Relaxed structures from a DFT study of the reaction MoCl2* → MoCl* + Cl* on Mo(110) precovered with 7.1 Cl per nm²

They can include metastable forms and reference structures, such as a clean host or a free molecule. Learned potentials proposed many of the starting structures, and made any amorphous part.

A slab (Cl8Mo64), relaxed in rev-vdW-DF2 with the first 32 atoms held:
72
Lattice="10.9074 0 0 -3.6358 10.2836 0 0 0 22.5" pbc="T T F"
Mo 0 0 6
Mo 2.727 0 6
Mo 5.454 0 6
Mo 8.181 0 6
Mo -0.909 2.571 6
Mo 1.818 2.571 6
Mo 4.545 2.571 6
Mo 7.272 2.571 6
Mo -1.818 5.142 6
Mo 0.909 5.142 6
Mo 3.636 5.142 6
Mo 6.363 5.142 6
Mo -2.727 7.713 6
Mo 0 7.713 6
Mo 2.727 7.713 6
Mo 5.454 7.713 6
Mo 0.909 1.285 8.226
Mo 3.636 1.285 8.226
Mo 6.363 1.285 8.226
Mo 9.089 1.285 8.226
Mo 0 3.856 8.226
Mo 2.727 3.856 8.226
Mo 5.454 3.856 8.226
Mo 8.181 3.856 8.226
Mo -0.909 6.427 8.226
Mo 1.818 6.427 8.226
Mo 4.545 6.427 8.226
Mo 7.272 6.427 8.226
Mo -1.818 8.998 8.226
Mo 0.909 8.998 8.226
Mo 3.636 8.998 8.226
Mo 6.363 8.998 8.226
Mo 2.722 0.004 10.446
Mo 4.553 2.563 10.431
Mo 9.977 2.591 10.419
Mo 6.366 5.125 10.441
Mo 4.551 10.28 10.447
Mo 5.449 0.005 10.456
Mo 1.819 2.573 10.471
Mo 7.278 2.584 10.5
Mo 0.904 5.148 10.452
Mo 3.622 5.148 10.482
Mo 9.081 5.135 10.487
Mo -0.003 7.714 10.46
Mo 2.721 7.715 10.461
Mo 5.452 7.724 10.503
Mo 8.171 7.725 10.453
Mo 7.274 10.272 10.508
Mo 0.864 1.347 12.544
Mo 6.353 1.217 12.559
Mo 2.797 3.811 12.57
Mo 4.568 6.378 12.566
Mo 7.252 6.432 12.648
Mo -0.866 6.489 12.553
Mo 0.903 8.965 12.564
Mo 6.365 9.008 12.649
Mo 3.626 1.28 12.698
Mo 9.101 1.309 12.672
Mo -0.004 3.862 12.68
Mo 5.365 3.883 12.687
Mo 8.203 3.88 12.659
Mo 1.732 6.447 12.747
Mo -1.727 9.011 12.733
Mo 3.55 9.049 12.686
Cl 2.033 0.596 14.579
Cl 5.215 1.946 14.605
Cl 9.476 2.969 14.615
Cl 1.578 4.561 14.571
Cl 6.839 4.8 14.579
Cl 3.387 7.235 14.557
Cl 7.716 8.023 14.563
Cl 5.074 9.978 14.584
